Relaxed structures from a DFT study of NbCl5 adsorbed on Ru(0001), with a quarter layer of O in hcp hollows (2×2)

They can include metastable forms and reference structures, such as a clean host or a free molecule. Learned potentials proposed many of the starting structures, and made any amorphous part.

A slab (Cl5NbO4Ru64), relaxed in r2SCAN+rVV10 with the first 32 atoms held:
74
Lattice="10.788 0 0 -5.394 9.3427 0 0 0 28" pbc="T T F"
Ru 0 1.557 5
Ru 2.697 1.557 5
Ru 5.394 1.557 5
Ru 8.091 1.557 5
Ru -1.349 3.893 5
Ru 1.349 3.893 5
Ru 4.045 3.893 5
Ru 6.743 3.893 5
Ru -2.697 6.229 5
Ru 0 6.229 5
Ru 2.697 6.229 5
Ru 5.394 6.229 5
Ru -4.045 8.564 5
Ru -1.349 8.564 5
Ru 1.349 8.564 5
Ru 4.045 8.564 5
Ru 1.349 0.779 7.126
Ru 4.045 0.779 7.126
Ru 6.743 0.779 7.126
Ru 9.44 0.779 7.126
Ru 0 3.114 7.126
Ru 2.697 3.114 7.126
Ru 5.394 3.114 7.126
Ru 8.091 3.114 7.126
Ru -1.349 5.45 7.126
Ru 1.349 5.45 7.126
Ru 4.045 5.45 7.126
Ru 6.743 5.45 7.126
Ru -2.697 7.786 7.126
Ru 0 7.786 7.126
Ru 2.697 7.786 7.126
Ru 5.394 7.786 7.126
Ru 5.399 1.543 9.215
Ru 0.008 1.558 9.246
Ru -2.683 6.228 9.215
Ru 2.7 6.224 9.215
Ru -4.014 8.56 9.249
Ru 4.025 8.566 9.242
Ru 2.713 1.546 9.269
Ru 8.087 1.544 9.257
Ru -1.339 3.903 9.253
Ru 1.344 3.901 9.263
Ru 4.055 3.898 9.288
Ru 6.735 3.901 9.284
Ru 0.008 6.201 9.265
Ru 5.397 6.201 9.281
Ru -1.368 8.583 9.272
Ru 1.375 8.579 9.27
Ru 1.375 0.727 11.302
Ru 9.42 0.745 11.305
Ru -0.021 3.143 11.32
Ru 2.678 3.098 11.323
Ru 8.113 3.097 11.273
Ru -1.271 5.42 11.336
Ru 1.273 5.431 11.337
Ru 0.003 7.788 11.272
Ru 5.398 7.823 11.266
Ru -2.669 7.851 11.348
Ru 2.673 7.857 11.34
Ru 3.977 0.718 11.358
Ru 6.829 0.72 11.355
Ru 5.409 3.2 11.359
Ru 4.14 5.404 11.369
Ru 6.673 5.399 11.368
O 5.411 1.544 12.471
O -2.68 6.217 12.492
O 2.711 6.229 12.47
Cl 5.391 9.286 13.233
O -0.121 3.097 13.362
Cl 2.816 3.131 13.737
Nb 0.485 3.475 14.962
Cl 1.128 5.662 15.177
Cl -1.522 3.683 16.052
Cl 1.256 1.72 16.228

A slab (Cl5NbO4Ru64), relaxed in rev-vdW-DF2 with the first 32 atoms held:
74
Lattice="10.8452 0 0 -5.4226 9.3922 0 0 0 28.1484" pbc="T T F"
Ru 0 1.565 5.027
Ru 2.711 1.565 5.027
Ru 5.423 1.565 5.027
Ru 8.134 1.565 5.027
Ru -1.356 3.914 5.027
Ru 1.356 3.914 5.027
Ru 4.066 3.914 5.027
Ru 6.779 3.914 5.027
Ru -2.711 6.262 5.027
Ru 0 6.262 5.027
Ru 2.711 6.262 5.027
Ru 5.423 6.262 5.027
Ru -4.066 8.609 5.027
Ru -1.356 8.609 5.027
Ru 1.356 8.609 5.027
Ru 4.066 8.609 5.027
Ru 1.356 0.783 7.164
Ru 4.066 0.783 7.164
Ru 6.779 0.783 7.164
Ru 9.49 0.783 7.164
Ru 0 3.131 7.164
Ru 2.711 3.131 7.164
Ru 5.423 3.131 7.164
Ru 8.134 3.131 7.164
Ru -1.356 5.479 7.164
Ru 1.356 5.479 7.164
Ru 4.066 5.479 7.164
Ru 6.779 5.479 7.164
Ru -2.711 7.827 7.164
Ru 0 7.827 7.164
Ru 2.711 7.827 7.164
Ru 5.423 7.827 7.164
Ru 2.715 1.54 9.32
Ru 8.137 1.536 9.316
Ru 0.004 1.563 9.28
Ru 5.427 1.563 9.28
Ru -1.329 3.913 9.3
Ru 1.334 3.927 9.316
Ru 4.093 3.924 9.32
Ru 6.757 3.919 9.3
Ru 0.007 6.24 9.306
Ru 5.424 6.241 9.31
Ru -2.707 6.262 9.255
Ru 2.717 6.258 9.262
Ru -4.051 8.62 9.306
Ru -1.368 8.626 9.304
Ru 1.376 8.61 9.331
Ru 4.05 8.611 9.329
Ru 8.134 3.143 11.321
Ru 2.712 3.161 11.329
Ru 6.876 0.738 11.41
Ru 9.397 0.743 11.406
Ru 1.417 0.777 11.431
Ru 4.01 0.784 11.433
Ru -0.011 3.23 11.41
Ru 5.431 3.23 11.409
Ru -1.272 5.419 11.384
Ru 1.281 5.433 11.41
Ru 4.149 5.429 11.414
Ru 6.708 5.425 11.383
Ru -0.022 7.812 11.387
Ru 5.44 7.817 11.389
Ru -2.711 7.851 11.374
Ru 2.711 7.91 11.417
O -0.079 1.605 12.539
O 5.51 1.604 12.539
O 2.715 6.247 12.545
O -2.691 6.242 12.642
Cl 2.707 0.775 13.539
Cl -0.296 7.761 13.832
Cl 5.669 7.821 13.842
Nb -2.746 7.588 14.18
Cl -2.855 5.589 15.367
Cl -2.626 8.664 16.25

A slab (Cl5NbO4Ru64), relaxed in vdW-DF2 with the first 32 atoms held:
74
Lattice="11.1785 0 0 -5.5893 9.6809 0 0 0 29.0136" pbc="T T F"
Ru 0 1.613 5.181
Ru 2.795 1.613 5.181
Ru 5.589 1.613 5.181
Ru 8.384 1.613 5.181
Ru -1.398 4.034 5.181
Ru 1.398 4.034 5.181
Ru 4.191 4.034 5.181
Ru 6.987 4.034 5.181
Ru -2.795 6.455 5.181
Ru 0 6.455 5.181
Ru 2.795 6.455 5.181
Ru 5.589 6.455 5.181
Ru -4.191 8.874 5.181
Ru -1.398 8.874 5.181
Ru 1.398 8.874 5.181
Ru 4.191 8.874 5.181
Ru 1.398 0.807 7.384
Ru 4.191 0.807 7.384
Ru 6.987 0.807 7.384
Ru 9.782 0.807 7.384
Ru 0 3.227 7.384
Ru 2.795 3.227 7.384
Ru 5.589 3.227 7.384
Ru 8.384 3.227 7.384
Ru -1.398 5.647 7.384
Ru 1.398 5.647 7.384
Ru 4.191 5.647 7.384
Ru 6.987 5.647 7.384
Ru -2.795 8.068 7.384
Ru 0 8.068 7.384
Ru 2.795 8.068 7.384
Ru 5.589 8.068 7.384
Ru -2.79 6.457 9.535
Ru 2.8 6.451 9.538
Ru 0.008 1.608 9.563
Ru 2.799 1.585 9.607
Ru 5.591 1.608 9.562
Ru 8.387 1.579 9.605
Ru -1.369 4.037 9.587
Ru 4.223 4.048 9.609
Ru 6.962 4.042 9.585
Ru 1.37 4.051 9.605
Ru 0.007 6.429 9.596
Ru 5.59 6.43 9.599
Ru -4.176 8.889 9.594
Ru -1.41 8.893 9.592
Ru 1.421 8.875 9.625
Ru 4.172 8.876 9.622
Ru 8.384 3.243 11.659
Ru 2.794 3.259 11.665
Ru -1.302 5.577 11.742
Ru 6.902 5.582 11.738
Ru -0.021 8.048 11.729
Ru 5.609 8.05 11.73
Ru -2.793 8.102 11.701
Ru 1.472 0.792 11.78
Ru 4.124 0.8 11.782
Ru 7.099 0.755 11.766
Ru 9.678 0.76 11.761
Ru -0.014 3.342 11.764
Ru 5.601 3.342 11.763
Ru 1.307 5.59 11.765
Ru 4.29 5.587 11.768
Ru 2.796 8.166 11.773
O -0.072 1.655 12.876
O 5.674 1.654 12.875
O 2.8 6.434 12.881
O -2.781 6.47 13.019
Cl 2.799 0.732 14.031
Cl -0.328 7.959 14.318
Cl 5.913 7.98 14.325
Nb -2.802 7.706 14.68
Cl -2.834 5.607 15.768
Cl -2.757 8.73 16.817
